Relaxed point defects in Sr3Al2N4 (Pnna)

Each is one defect in a periodic cell, named by the atoms that it adds and removes. Nearby atoms may have rearranged, and its site needn't be the most stable one. Unless it was free, the lattice is the bulk crystal's, which may come from another functional.

N in place of one Al atom (Al15N33Sr24, charge -3, atomic moments summing to 0.7 μB), loosely relaxed in r2SCAN+rVV10:
72
Lattice="-5.8941 0 -9.5212 -5.8941 0 9.5212 -5.8941 9.9495 0" pbc="T T T"
Sr -9.646 6.611 -8.76
N -6.523 1.426 -8.176
N -8.802 3.904 -7.918
Al -7.842 2.429 -7.147
Al -7.467 4.914 -7.006
N -11.865 8.869 -6.372
N -8.156 6.392 -6.116
N -6.769 3.529 -5.959
Sr -10.406 4.982 -5.717
Sr -5.175 1.617 -5.619
Sr -9.482 8.318 -5.413
Sr -8.255 1.612 -4.021
Sr -7.531 5.134 -3.864
Sr -12.322 8.599 -3.857
N -9.733 3.564 -3.626
N -11.003 6.478 -3.545
N -5.997 1.141 -3.322
N -14.775 8.944 -3.152
N -8.507 8.533 -3.07
Al -10.405 4.988 -2.582
Al -10.844 2.469 -2.463
Al -5.169 2.567 -2.523
Al -9.81 7.506 -2.236
Al -16.102 9.929 -2.19
N -5.999 4.146 -1.792
N -11.79 3.96 -1.73
N -9.089 5.791 -1.495
N -9.66 1.497 -1.249
N -3.153 1.211 -1.069
Sr -6.907 0.13 -0.988
N -4.353 1.834 -0.953
N -10.971 8.275 -0.975
Sr -6.705 6.572 -0.926
Sr -7.179 9.794 -0.902
Sr -8.225 3.456 -0.787
Sr -12.559 6.5 -0.843
Sr -11.151 3.443 0.709
Sr -5.301 3.441 0.734
Sr -4.307 0.006 0.77
Sr -9.673 6.655 0.788
Sr -10.134 0.066 0.902
N -13.951 8.472 1.168
N -7.988 8.472 1.199
N -6.711 1.44 1.277
N -6.119 5.873 1.51
N -11.99 5.829 1.56
N -8.847 3.865 1.707
Al -13.208 9.873 2.179
Al -7.281 9.896 2.199
Al -12.811 7.394 2.284
Al -6.903 7.396 2.348
Al -7.86 2.412 2.471
Al -7.46 4.916 2.501
N -11.806 8.858 2.994
N -2.803 0.897 3.101
N -8.618 0.843 3.274
N -6.659 3.536 3.49
N -8.127 6.367 3.463
Sr -10.414 4.986 3.788
Sr -5.242 1.539 3.867
Sr -9.43 8.408 3.917
Sr -12.249 8.464 5.451
Sr -7.438 4.918 5.602
Sr -8.363 1.208 5.87
N -10.926 6.449 5.879
N -9.688 3.469 5.975
N -5.698 0.894 6.298
Al -10.388 4.973 6.89
Al -9.779 7.432 7.119
N -9.036 5.871 7.896
N -10.852 8.454 8.34
Sr -8.226 3.501 8.673

Sr in place of one N atom (Al16N31Sr25, charge +1), relaxed in r2SCAN+rVV10:
72
Lattice="-5.8941 0 -9.5212 -5.8941 0 9.5212 -5.8941 9.9495 0" pbc="T T T"
Sr -9.539 6.385 -8.767
N -6.76 1.472 -8.483
N -8.61 4.08 -7.999
Al -7.825 2.522 -7.225
Al -7.285 5.005 -6.959
N -11.961 9.054 -6.428
N -6.59 3.499 -6.095
N -7.995 6.415 -5.921
Sr -10.206 4.971 -5.656
Sr -9.608 8.385 -5.583
Sr -5.269 1.47 -5.547
Sr -12.662 8.097 -4.098
Sr -8.15 1.509 -4.017
Sr -7.22 4.816 -3.863
N -9.603 3.507 -3.589
N -10.923 6.396 -3.615
N -15.055 9.065 -3.396
N -8.889 8.938 -3.07
Al -10.237 4.97 -2.627
Al -10.725 2.508 -2.368
Al -4.929 2.768 -2.426
Al -9.858 7.457 -2.403
Al -10.396 9.899 -2.417
Al -10.365 0.072 -2.276
N -11.54 3.998 -1.566
N -8.981 5.967 -1.594
N -11.205 8.497 -1.362
N -9.425 1.427 -1.323
N -4.067 1.428 -1.297
N -5.458 4.302 -1.324
Sr -13.863 8.629 -1.066
Sr -6.761 1.151 -1.017
Sr -7.394 9.843 -1.03
Sr -8.167 3.7 -0.865
Sr -12.237 6.209 -0.783
Sr -6.558 6.595 -0.791
Sr -10.35 9.87 0.82
Sr -10.35 0.045 0.892
Sr -11.036 3.39 0.917
Sr -9.466 6.474 0.883
Sr -5.135 3.495 0.983
N -8.064 8.492 1.154
N -6.581 1.492 1.363
N -14.114 8.478 1.356
N -8.655 4.07 1.607
N -11.824 6.007 1.676
N -5.959 5.996 1.671
Al -1.511 0.041 2.082
Al -7.426 0.03 2.184
Al -6.872 7.511 2.345
Al -7.828 2.543 2.388
Al -12.809 7.481 2.398
Al -7.314 5.025 2.604
N -2.864 1.028 3.018
N -8.8 1.046 3.079
N -11.962 9.02 3.119
N -6.66 3.549 3.564
N -8.029 6.483 3.55
Sr -9.576 8.469 3.754
Sr -10.221 4.962 3.918
Sr -5.221 1.521 3.962
Sr -12.563 8.275 5.446
Sr -8.186 1.54 5.509
Sr -7.227 4.866 5.69
N -11.041 6.378 5.964
N -9.435 3.646 6.119
N -5.875 1.074 6.48
Al -9.969 7.55 6.898
Al -10.106 5.132 7.052
N -8.728 6.309 7.719
N -10.924 8.542 8.262
Sr -8.101 3.166 8.702

Sr in place of one N atom (Al16N31Sr25, charge +3), loosely relaxed in r2SCAN+rVV10:
72
Lattice="-5.8941 0 -9.5212 -5.8941 0 9.5212 -5.8941 9.9495 0" pbc="T T T"
Sr -9.544 6.493 -8.697
N -6.653 1.454 -8.303
N -8.689 4.039 -7.861
Al -7.777 2.524 -7.146
Al -7.302 4.972 -6.969
N -12.078 8.963 -6.235
N -6.477 3.549 -6.032
N -7.912 6.398 -5.874
Sr -10.318 4.939 -5.717
Sr -5.395 1.243 -5.519
Sr -9.633 8.213 -5.489
Sr -8.174 1.572 -3.851
Sr -7.445 4.871 -3.845
Sr -12.463 8.432 -3.741
N -9.649 3.533 -3.574
N -10.944 6.479 -3.621
N -14.85 9.045 -3.064
N -9 9.057 -3.137
N -5.821 1.026 -3.046
Al -10.316 5.018 -2.618
Al -10.828 2.53 -2.397
Al -9.821 7.499 -2.377
Al -4.898 2.53 -2.321
Al -10.347 0.059 -2.151
Al -4.448 0.048 -2.133
N -11.68 4.067 -1.661
N -8.946 5.963 -1.66
N -5.765 4.083 -1.604
N -9.676 1.51 -1.181
N -11.035 8.503 -1.225
N -3.781 1.489 -1.122
Sr -1.508 0.048 -0.856
Sr -8.151 3.492 -0.914
Sr -7.372 0.056 -0.79
Sr -12.45 6.497 -0.827
Sr -6.618 6.543 -0.701
Sr -11.039 3.362 0.71
Sr -5.126 3.344 0.767
Sr -9.537 6.521 0.774
Sr -10.334 0.003 0.935
Sr -10.341 9.877 0.938
N -8.057 8.513 1.212
N -6.549 1.366 1.346
N -14.077 8.555 1.354
N -8.569 3.98 1.456
N -11.948 6.025 1.569
N -5.974 6.017 1.748
Al -1.486 0.025 2.165
Al -7.399 0.01 2.337
Al -7.716 2.483 2.273
Al -12.903 7.501 2.342
Al -6.971 7.474 2.432
Al -7.367 5.003 2.516
N -8.793 1.133 3.139
N -2.771 1.058 3.175
N -11.876 8.875 3.236
N -8.349 6.38 3.427
N -6.776 3.569 3.583
Sr -9.768 3.748 3.742
Sr -10.918 6.375 3.883
Sr -5.188 1.662 3.974
Sr -9.279 8.788 3.975
Sr -8.142 1.517 5.628
Sr -7.343 5.056 5.667
Sr -12.543 8.514 5.739
N -9.502 3.554 6.156
N -5.785 0.983 6.375
Al -10.294 5.031 7.002
Al -9.764 7.564 7.278
N -8.95 6.021 7.912
N -11.059 8.516 8.288
Sr -8.132 3.45 8.699

Sr in place of one N atom (Al16N31Sr25, charge +5), loosely relaxed in r2SCAN+rVV10:
72
Lattice="-5.8941 0 -9.5212 -5.8941 0 9.5212 -5.8941 9.9495 0" pbc="T T T"
Sr -9.457 6.396 -8.564
N -6.716 1.496 -8.442
N -8.603 4.109 -7.899
Al -7.812 2.539 -7.169
Al -7.209 4.966 -6.842
N -12.067 9.043 -6.279
N -6.647 3.417 -5.927
N -7.833 6.412 -5.761
Sr -10.234 4.923 -5.639
Sr -9.642 8.253 -5.595
Sr -5.345 1.267 -5.504
Sr -8.233 1.547 -4.03
Sr -12.591 8.312 -3.863
Sr -7.394 4.791 -3.796
N -10.978 6.44 -3.613
N -9.61 3.544 -3.538
N -9.092 9.089 -3.261
N -5.947 1.076 -3.054
Al -10.263 5.039 -2.572
Al -10.81 2.537 -2.409
Al -9.869 7.514 -2.434
Al -4.523 0.057 -2.255
Al -4.987 2.524 -2.348
Al -4.227 4.82 -2.145
N -8.903 6.026 -1.676
N -11.625 4.072 -1.624
N -5.735 4.129 -1.456
N -9.654 1.423 -1.297
N -3.77 1.507 -1.292
N -11.072 8.531 -1.294
Sr -7.505 9.865 -0.972
Sr -7.351 0.116 -0.869
Sr -8.122 3.416 -0.898
Sr -12.43 6.535 -0.667
Sr -6.67 6.545 -0.532
Sr -10.987 3.358 0.661
Sr -4.476 0.027 0.781
Sr -9.514 6.479 0.834
Sr -5.151 3.399 0.921
Sr -16.228 9.943 0.884
N -6.63 1.404 1.231
N -8.04 8.477 1.211
N -13.933 8.418 1.256
N -8.546 4.045 1.468
N -11.749 5.93 1.77
N -5.918 6.017 1.854
Al -1.474 0.059 2.073
Al -13.306 9.929 2.215
Al -7.787 2.478 2.275
Al -12.698 7.45 2.485
Al -6.916 7.502 2.474
Al -7.327 4.997 2.613
N -8.835 1.058 3.031
N -2.881 1.067 2.988
N -11.934 9.018 3.235
Sr -10.085 4.046 3.482
N -6.775 3.505 3.591
N -8.207 6.42 3.585
Sr -9.452 8.825 3.57
Sr -5.285 1.57 3.952
Sr -10.103 6.506 4.975
Sr -8.255 1.614 5.517
Sr -12.688 8.518 5.592
Sr -7.171 4.846 5.744
N -9.74 3.751 5.969
N -9.26 8.872 6.181
N -5.93 1.057 6.38
Al -4.591 0.073 7.232
Al -9.654 7.765 7.587
N -8.956 6.123 7.779
N -11.151 8.515 8.265
Sr -7.934 3.154 8.871

Sr in place of one N atom (Al16N31Sr25, charge -1), loosely relaxed in r2SCAN+rVV10:
72
Lattice="-5.8941 0 -9.5212 -5.8941 0 9.5212 -5.8941 9.9495 0" pbc="T T T"
Sr -9.482 6.471 -8.48
N -6.663 1.483 -8.364
N -8.732 4.015 -7.893
Al -7.844 2.499 -7.192
Al -7.352 4.971 -6.938
N -11.87 8.994 -6.454
N -6.678 3.478 -6.008
N -8.026 6.386 -5.911
Sr -5.249 1.435 -5.653
Sr -10.295 4.986 -5.693
Sr -9.495 8.376 -5.553
Sr -12.477 8.343 -3.973
Sr -8.154 1.539 -3.95
Sr -7.489 4.886 -3.867
N -9.768 3.512 -3.63
N -10.871 6.444 -3.618
N -5.728 0.83 -3.216
N -8.885 8.944 -3.104
Al -10.312 4.994 -2.58
Al -4.718 4.854 -2.464
Al -4.949 2.369 -2.407
Al -10.856 2.531 -2.388
Al -9.773 7.423 -2.373
Al -10.292 9.865 -2.188
N -6.01 3.732 -1.678
N -11.707 4.065 -1.635
N -8.95 5.878 -1.595
Al -15.302 7.853 -1.547
N -9.649 1.488 -1.309
N -3.778 1.419 -1.224
N -10.916 8.437 -1.156
Sr -1.489 0.031 -0.941
Sr -7.32 0.076 -0.908
Sr -8.245 3.451 -0.757
Sr -12.584 6.569 -0.846
Sr -6.55 6.562 -0.8
Sr -11.152 3.466 0.748
Sr -4.456 0.083 0.847
Sr -5.249 3.463 0.769
Sr -9.603 6.559 0.781
Sr -16.118 9.941 0.833
N -6.721 1.467 1.226
N -8.065 8.505 1.205
N -14.059 8.508 1.545
N -11.966 5.949 1.584
N -6.008 5.946 1.581
N -8.761 4.042 1.659
Al -1.424 0.023 2.105
Al -7.392 0.042 2.278
Al -6.853 7.478 2.332
Al -7.853 2.519 2.383
Al -7.356 5.006 2.54
Al -12.751 7.477 2.484
N -2.805 1.001 3.066
N -8.753 1.056 3.174
N -11.89 9.084 3.184
N -6.611 3.543 3.441
N -7.955 6.455 3.546
Sr -9.501 8.656 3.566
Sr -10.355 4.672 3.719
Sr -5.201 1.574 4.004
Sr -9.259 6.715 5.53
Sr -8.262 1.431 5.596
Sr -7.11 4.599 5.647
Sr -12.362 8.323 5.593
N -9.614 3.528 6.082
N -9.232 9.094 6.115
N -5.937 1.089 6.404
Al -4.539 0.083 7.212
N -9.458 5.884 8.129
N -11.155 8.609 8.215
Sr -8.251 3.479 8.665

Sr in place of one N atom (Al16N31Sr25, charge -3), relaxed in r2SCAN+rVV10:
72
Lattice="-5.8941 0 -9.5212 -5.8941 0 9.5212 -5.8941 9.9495 0" pbc="T T T"
N -6.561 1.462 -8.359
Sr -9.549 6.42 -8.182
N -8.675 4.008 -7.888
Al -7.813 2.473 -7.254
Al -7.315 4.945 -6.895
N -11.917 8.993 -6.4
N -6.687 3.443 -5.966
N -7.965 6.411 -5.908
Sr -5.198 1.428 -5.728
Sr -10.307 4.855 -5.627
Sr -9.519 8.358 -5.526
Sr -7.998 1.732 -4.101
Sr -12.467 8.411 -3.976
Sr -7.529 4.97 -3.786
N -14.943 9.577 -3.801
N -10.805 6.432 -3.688
N -9.735 3.525 -3.573
N -5.629 0.864 -3.288
N -8.911 8.935 -3.13
Al -10.341 5.002 -2.553
Al -4.91 2.376 -2.411
Al -10.866 2.515 -2.39
Al -4.74 4.873 -2.403
Al -9.802 7.424 -2.382
Al -10.27 9.875 -2.213
N -6.049 3.682 -1.703
N -11.721 4.08 -1.627
N -8.975 5.886 -1.576
N -9.712 1.438 -1.315
N -3.727 1.41 -1.241
N -10.97 8.441 -1.217
Sr -7.433 0.026 -1.048
Sr -1.346 0.037 -1.038
Al -15.795 7.822 -0.963
Sr -8.262 3.372 -0.739
Sr -6.576 6.589 -0.716
Sr -12.771 6.702 -0.689
Sr -4.448 0.08 0.798
Sr -11.141 3.496 0.755
Sr -5.246 3.48 0.751
Sr -9.589 6.522 0.769
Sr -10.145 0.114 0.894
N -6.764 1.467 1.146
N -8.013 8.436 1.164
N -13.801 8.408 1.307
N -8.793 3.981 1.726
N -6.077 5.822 1.705
N -11.867 5.888 1.665
Al -7.3 9.942 2.043
Al -13.207 9.92 2.17
Al -7.855 2.442 2.395
Al -6.834 7.431 2.366
Al -12.647 7.444 2.451
Al -7.418 4.941 2.654
N -2.85 1.001 2.858
N -8.69 0.892 3.149
N -11.811 9.064 3.105
N -6.673 3.446 3.54
Sr -9.432 8.631 3.522
N -8.02 6.424 3.678
Sr -10.338 4.794 3.847
Sr -5.136 1.467 4.035
Sr -12.49 8.314 5.454
Sr -8.248 1.486 5.564
Sr -7.177 4.683 5.683
Sr -9.321 7.095 5.953
N -9.558 3.583 6.171
N -5.965 1.142 6.362
Al -4.438 0.036 6.995
N -11.305 8.467 7.524
N -9.639 5.833 8.415
Sr -8.259 3.529 8.664

Sr in place of one N atom (Al16N31Sr25, charge +2, atomic moments summing to 0.3 μB), relaxed in r2SCAN+rVV10:
72
Lattice="-5.8941 0 -9.5212 -5.8941 0 9.5212 -5.8941 9.9495 0" pbc="T T T"
Sr -9.522 6.394 -8.72
N -6.746 1.475 -8.465
N -8.608 4.075 -7.992
Al -7.829 2.519 -7.217
Al -7.284 5.002 -6.951
N -11.955 9.057 -6.418
N -6.597 3.494 -6.07
N -7.992 6.415 -5.92
Sr -10.214 4.961 -5.655
Sr -5.246 1.469 -5.599
Sr -9.593 8.379 -5.616
Sr -12.65 8.121 -4.107
Sr -8.18 1.513 -4.047
Sr -7.23 4.823 -3.867
N -9.58 3.522 -3.571
N -10.946 6.401 -3.618
N -15.041 9.041 -3.385
N -8.934 8.978 -3.115
Al -10.237 4.989 -2.627
Al -10.711 2.512 -2.365
Al -4.82 2.691 -2.417
Al -9.888 7.484 -2.435
Al -10.36 9.941 -2.367
Al -10.36 0.065 -2.284
N -8.999 6.019 -1.595
N -11.511 4.007 -1.548
N -5.59 4.166 -1.436
N -11.275 8.565 -1.428
N -9.404 1.417 -1.332
N -4.002 1.427 -1.236
Sr -13.894 8.613 -1.052
Sr -6.789 1.169 -0.987
Sr -7.385 9.848 -1.024
Sr -8.226 3.723 -0.85
Sr -12.235 6.219 -0.786
Sr -6.561 6.59 -0.8
Sr -10.351 0.053 0.877
Sr -11.035 3.405 0.94
Sr -5.129 3.495 0.946
Sr -9.459 6.482 0.894
Sr -10.338 9.879 0.857
N -8.052 8.493 1.153
N -6.572 1.492 1.358
N -14.103 8.483 1.362
N -8.657 4.078 1.61
N -5.962 5.989 1.647
N -11.822 6.005 1.676
Al -1.506 0.039 2.087
Al -7.421 0.033 2.189
Al -6.864 7.508 2.343
Al -7.824 2.548 2.382
Al -12.798 7.482 2.405
Al -7.307 5.024 2.603
N -2.87 1.02 3.017
N -8.796 1.051 3.063
N -11.96 9.024 3.131
N -6.659 3.547 3.563
N -8.01 6.483 3.558
Sr -9.573 8.457 3.766
Sr -10.216 4.968 3.916
Sr -5.226 1.521 3.951
Sr -8.151 1.545 5.478
Sr -12.573 8.273 5.455
Sr -7.237 4.878 5.687
N -11.059 6.361 5.976
N -9.432 3.628 6.11
N -5.857 1.082 6.476
Al -9.98 7.526 6.912
Al -10.153 5.092 7.049
N -8.786 6.258 7.771
N -10.939 8.542 8.254
Sr -8.031 3.171 8.723

Sr in place of one N atom (Al16N31Sr25, charge +4, atomic moments summing to 0.4 μB), loosely relaxed in r2SCAN+rVV10:
72
Lattice="-5.8941 0 -9.5212 -5.8941 0 9.5212 -5.8941 9.9495 0" pbc="T T T"
Sr -9.527 6.453 -8.673
N -6.677 1.466 -8.341
N -8.663 4.061 -7.874
Al -7.773 2.531 -7.151
Al -7.28 4.974 -6.951
N -12.097 8.984 -6.226
N -6.475 3.539 -6.023
N -7.871 6.398 -5.835
Sr -10.31 4.912 -5.705
Sr -5.403 1.234 -5.502
Sr -9.659 8.184 -5.506
Sr -8.19 1.57 -3.885
Sr -7.462 4.849 -3.832
Sr -12.476 8.422 -3.747
N -9.64 3.536 -3.56
N -10.942 6.476 -3.629
N -9.028 9.073 -3.167
N -14.872 9.063 -3.091
N -5.855 1.048 -3.028
Al -10.307 5.029 -2.611
Al -10.833 2.542 -2.395
Al -9.825 7.505 -2.389
Al -4.91 2.53 -2.319
Al -10.382 0.078 -2.176
Al -4.467 0.054 -2.145
N -8.926 5.979 -1.674
N -11.666 4.082 -1.647
N -5.747 4.124 -1.581
N -9.697 1.501 -1.179
N -11.041 8.504 -1.238
N -3.786 1.495 -1.137
Sr -1.539 0.023 -0.87
Sr -8.144 3.477 -0.93
Sr -7.372 0.078 -0.801
Sr -12.438 6.496 -0.791
Sr -6.644 6.549 -0.629
Sr -11.01 3.349 0.71
Sr -5.112 3.332 0.789
Sr -9.531 6.512 0.779
Sr -16.241 9.94 0.938
Sr -10.352 9.865 0.927
N -8.042 8.505 1.206
N -6.554 1.36 1.322
N -8.539 3.998 1.434
N -14.079 8.532 1.351
N -11.91 6.036 1.613
N -5.947 6.033 1.792
Al -1.492 0.038 2.149
Al -7.706 2.487 2.247
Al -7.416 0.011 2.321
Al -12.888 7.509 2.367
Al -7.353 5.009 2.526
Al -6.969 7.483 2.453
N -8.809 1.15 3.105
N -2.792 1.068 3.145
N -11.887 8.899 3.249
N -8.349 6.38 3.443
N -6.771 3.56 3.574
Sr -9.756 3.717 3.699
Sr -10.914 6.342 3.928
Sr -9.291 8.797 3.936
Sr -5.21 1.637 3.964
Sr -8.155 1.519 5.608
Sr -7.313 5.033 5.666
Sr -12.586 8.516 5.725
N -9.524 3.569 6.131
N -5.815 1.002 6.374
Al -10.229 4.966 7.087
Al -9.702 7.646 7.35
N -8.95 6.061 7.853
N -11.097 8.496 8.233
Sr -8.067 3.366 8.742

Sr in place of one N atom (Al16N31Sr25, charge -2, atomic moments summing to 0.4 μB), loosely relaxed in r2SCAN+rVV10:
72
Lattice="-5.8941 0 -9.5212 -5.8941 0 9.5212 -5.8941 9.9495 0" pbc="T T T"
N -6.555 1.456 -8.357
Sr -9.538 6.4 -8.184
N -8.663 4.009 -7.9
Al -7.804 2.473 -7.253
Al -7.303 4.944 -6.898
N -11.893 8.972 -6.42
N -6.682 3.443 -5.969
N -7.976 6.397 -5.906
Sr -5.206 1.425 -5.725
Sr -10.301 4.839 -5.634
Sr -9.502 8.353 -5.521
Sr -8.026 1.678 -4.106
Sr -12.446 8.374 -3.979
Sr -7.518 4.954 -3.805
N -15.06 9.528 -3.814
N -10.773 6.437 -3.7
N -9.729 3.516 -3.565
N -5.646 0.86 -3.283
N -8.891 8.949 -3.126
Al -10.326 5.009 -2.558
Al -4.919 2.385 -2.425
Al -10.86 2.523 -2.371
Al -4.758 4.881 -2.42
Al -9.777 7.43 -2.386
Al -10.271 9.881 -2.219
N -6.052 3.693 -1.715
N -11.7 4.092 -1.612
N -8.956 5.892 -1.584
N -9.698 1.43 -1.289
N -3.752 1.424 -1.236
N -10.96 8.444 -1.223
Sr -7.4 0.048 -1.03
Sr -1.407 0.08 -1.033
Al -15.689 7.77 -1.02
Sr -8.267 3.395 -0.758
Sr -6.598 6.605 -0.712
Sr -12.708 6.69 -0.708
Sr -5.243 3.473 0.742
Sr -4.453 0.09 0.805
Sr -11.133 3.491 0.769
Sr -9.58 6.513 0.771
Sr -10.185 0.059 0.881
N -6.751 1.455 1.132
N -7.991 8.432 1.156
N -13.864 8.416 1.34
N -8.772 4.003 1.698
N -11.876 5.906 1.653
N -6.058 5.855 1.694
Al -7.294 9.936 2.046
Al -13.236 9.932 2.175
Al -7.846 2.457 2.364
Al -6.852 7.423 2.393
Al -12.674 7.45 2.468
Al -7.399 4.951 2.638
N -2.836 0.994 2.871
N -8.728 0.936 3.106
N -11.869 9.074 3.147
N -6.664 3.449 3.514
Sr -9.479 8.613 3.484
N -8.015 6.426 3.667
Sr -10.333 4.81 3.825
Sr -5.137 1.462 4.05
Sr -8.247 1.489 5.538
Sr -12.444 8.292 5.537
Sr -7.146 4.666 5.674
Sr -9.345 7.07 5.916
N -9.568 3.596 6.154
N -5.977 1.148 6.399
Al -4.466 0.055 7.043
N -11.298 8.517 7.723
N -9.662 5.836 8.403
Sr -8.255 3.538 8.645

Al in place of one N atom (Al17N31Sr24, charge +2, atomic moments summing to 0.8 μB), loosely relaxed in r2SCAN+rVV10:
72
Lattice="-5.8941 0 -9.5212 -5.8941 0 9.5212 -5.8941 9.9495 0" pbc="T T T"
N -6.735 1.541 -8.378
Sr -9.559 6.524 -8.403
N -8.794 4.05 -7.787
Al -7.879 2.542 -7.118
Al -7.375 5.007 -6.89
N -11.89 9.054 -6.426
N -6.706 3.516 -5.935
N -8.012 6.488 -5.923
Sr -5.253 1.466 -5.598
Sr -10.335 5.001 -5.61
Sr -9.489 8.459 -5.558
Sr -8.115 1.618 -3.983
Sr -12.451 8.347 -3.994
Sr -7.435 4.932 -3.789
N -9.656 3.521 -3.58
N -11.017 6.393 -3.499
N -5.777 0.909 -3.173
N -8.908 8.943 -3.141
Al -10.321 4.942 -2.524
Al -10.756 2.418 -2.424
Al -4.928 2.454 -2.402
Al -9.826 7.427 -2.376
Al -10.302 9.908 -2.238
N -5.875 3.977 -1.695
N -11.645 3.912 -1.604
N -8.964 5.898 -1.596
N -9.479 1.325 -1.44
N -3.751 1.434 -1.256
N -10.976 8.48 -1.21
Sr -7.382 9.93 -0.976
Sr -7.281 0.066 -0.921
Sr -8.181 3.388 -0.775
Sr -12.57 6.559 -0.811
Sr -6.663 6.523 -0.693
Sr -10.286 0.059 0.844
Sr -4.437 0.156 0.774
Sr -11.139 3.507 0.809
Sr -5.259 3.557 0.806
Sr -9.617 6.563 0.77
N -6.74 1.548 1.164
N -13.955 8.534 1.161
N -8.102 8.526 1.247
N -11.968 5.943 1.587
N -8.757 4.116 1.666
N -6.093 5.997 1.736
Al -7.415 0.069 2.141
Al -1.45 0.075 2.118
Al -7.885 2.556 2.374
Al -12.782 7.508 2.359
Al -6.901 7.549 2.413
Al -7.424 5.055 2.678
N -8.784 1.029 3.082
N -2.817 1.023 3.119
N -11.998 9.082 3.116
Sr -9.614 8.739 3.439
N -6.742 3.559 3.572
N -8.072 6.571 3.743
Sr -10.329 4.636 3.764
Sr -5.236 1.636 3.918
Al -9.252 6.832 5.261
Sr -8.176 1.471 5.547
Sr -12.362 8.27 5.504
Sr -7.216 4.666 5.795
N -9.604 3.495 6.035
N -9.173 8.568 6.199
N -5.77 0.909 6.312
Al -10.297 4.931 7.034
Al -10.335 9.861 7.209
Al -9.841 7.405 7.592
N -9.18 5.828 8.302
N -11.06 8.536 8.361
Sr -8.166 3.369 8.843

Al in place of one N atom (Al17N31Sr24, charge +4), loosely relaxed in r2SCAN+rVV10:
72
Lattice="-5.8941 0 -9.5212 -5.8941 0 9.5212 -5.8941 9.9495 0" pbc="T T T"
Sr -9.543 6.439 -8.474
N -6.795 1.489 -8.423
N -8.738 4.072 -7.94
Al -7.91 2.526 -7.178
Al -7.364 4.988 -6.94
N -11.976 9.098 -6.317
N -6.742 3.492 -5.984
N -8.073 6.449 -5.987
Sr -10.304 4.982 -5.598
Sr -9.559 8.432 -5.616
Sr -5.271 1.497 -5.522
Sr -8.186 1.543 -4.029
Sr -7.436 4.89 -3.851
Sr -12.424 8.371 -3.912
N -9.621 3.513 -3.546
N -10.998 6.384 -3.504
N -8.984 8.995 -3.212
N -5.853 0.985 -3.078
Al -10.25 4.968 -2.521
Al -10.747 2.461 -2.379
Al -9.806 7.451 -2.418
Al -4.908 2.481 -2.348
Al -10.335 9.939 -2.224
N -8.863 5.953 -1.661
N -11.572 3.974 -1.552
N -5.707 4.133 -1.571
N -9.53 1.335 -1.382
N -3.749 1.437 -1.236
N -10.954 8.474 -1.219
Sr -7.291 0.094 -0.92
Sr -7.472 9.861 -0.946
Sr -8.132 3.382 -0.8
Sr -12.446 6.517 -0.808
Sr -6.661 6.491 -0.572
Sr -9.606 6.535 0.716
Sr -4.47 0.119 0.802
Sr -11.104 3.436 0.833
Sr -10.34 0.064 0.872
Sr -5.249 3.478 0.902
N -13.994 8.476 1.109
N -6.756 1.513 1.153
N -8.127 8.456 1.339
N -8.703 4.15 1.643
N -11.902 5.948 1.639
N -6.044 6.034 1.893
Al -7.462 0.042 2.114
Al -1.507 0.064 2.151
Al -12.807 7.479 2.349
Al -7.894 2.544 2.353
Al -6.902 7.563 2.519
Al -7.408 5.038 2.741
N -8.841 1.021 3.019
N -2.923 1.026 3.054
N -12.064 9.046 3.133
Sr -9.65 8.681 3.516
N -6.732 3.514 3.571
Sr -10.332 4.673 3.693
Sr -5.289 1.57 3.939
N -8.124 6.486 3.982
Sr -8.217 1.452 5.492
Al -9.184 6.81 5.525
Sr -12.506 8.32 5.517
Sr -7.121 4.6 5.805
N -9.653 3.468 5.951
N -9.188 8.666 6.196
N -5.845 0.969 6.363
Al -10.273 4.911 6.909
Al -10.423 9.937 7.224
N -8.864 6.069 7.457
Al -9.647 7.687 7.716
N -11.101 8.502 8.35
Sr -8.071 3.245 8.8

Al in place of one N atom (Al17N31Sr24, charge +6), loosely relaxed in r2SCAN+rVV10:
72
Lattice="-5.8941 0 -9.5212 -5.8941 0 9.5212 -5.8941 9.9495 0" pbc="T T T"
N -6.819 1.504 -8.424
Sr -9.555 6.406 -8.427
N -8.748 4.075 -7.903
Al -7.918 2.533 -7.134
Al -7.358 4.992 -6.923
N -11.93 9.116 -6.382
N -6.728 3.507 -5.97
N -8.021 6.468 -5.953
Sr -9.526 8.479 -5.717
Sr -10.312 5.008 -5.572
Sr -5.259 1.544 -5.546
Sr -8.208 1.532 -4.017
Sr -12.247 8.514 -3.975
Sr -7.469 4.812 -3.823
N -9.648 3.517 -3.549
N -11.1 6.372 -3.438
N -9.049 8.994 -3.275
N -5.862 0.981 -3.086
Al -10.266 4.962 -2.499
Al -10.753 2.449 -2.372
Al -9.825 7.442 -2.434
Al -4.948 2.45 -2.348
Al -10.327 9.944 -2.216
N -8.85 5.961 -1.708
N -11.563 3.954 -1.527
N -5.717 4.147 -1.535
N -9.545 1.3 -1.409
N -3.743 1.453 -1.267
N -10.908 8.476 -1.197
Sr -7.289 0.091 -0.95
Sr -7.517 9.806 -0.938
Sr -8.157 3.344 -0.758
Sr -12.46 6.532 -0.836
Sr -6.684 6.46 -0.558
Sr -9.628 6.567 0.672
Sr -10.368 0.092 0.84
Sr -4.481 0.13 0.812
Sr -11.105 3.467 0.867
Sr -5.252 3.47 0.94
N -14.006 8.452 1.042
N -6.794 1.53 1.107
N -8.134 8.461 1.342
N -11.901 5.94 1.627
N -8.732 4.163 1.676
N -6.054 6.035 1.916
Al -7.464 0.05 2.067
Al -1.514 0.08 2.15
Al -12.788 7.473 2.316
Al -7.906 2.543 2.355
Al -6.854 7.605 2.443
Al -7.414 5.034 2.749
N -8.834 1.005 3.007
N -2.913 1.013 3.082
N -12.065 9.043 3.08
Sr -9.648 8.663 3.534
N -6.723 3.508 3.555
Sr -10.327 4.761 3.677
Sr -5.294 1.56 3.928
N -8.186 6.439 4.026
Sr -8.255 1.453 5.491
Sr -12.628 8.342 5.494
Al -8.756 6.915 5.668
Sr -7.074 4.477 5.813
N -9.727 3.502 5.91
N -9.12 8.662 6.225
N -5.876 0.971 6.333
Al -10.18 4.784 7.078
Al -10.469 9.934 7.192
N -8.934 6.092 7.375
Al -9.64 7.736 7.785
N -11.183 8.473 8.258
Sr -7.985 3.136 8.903
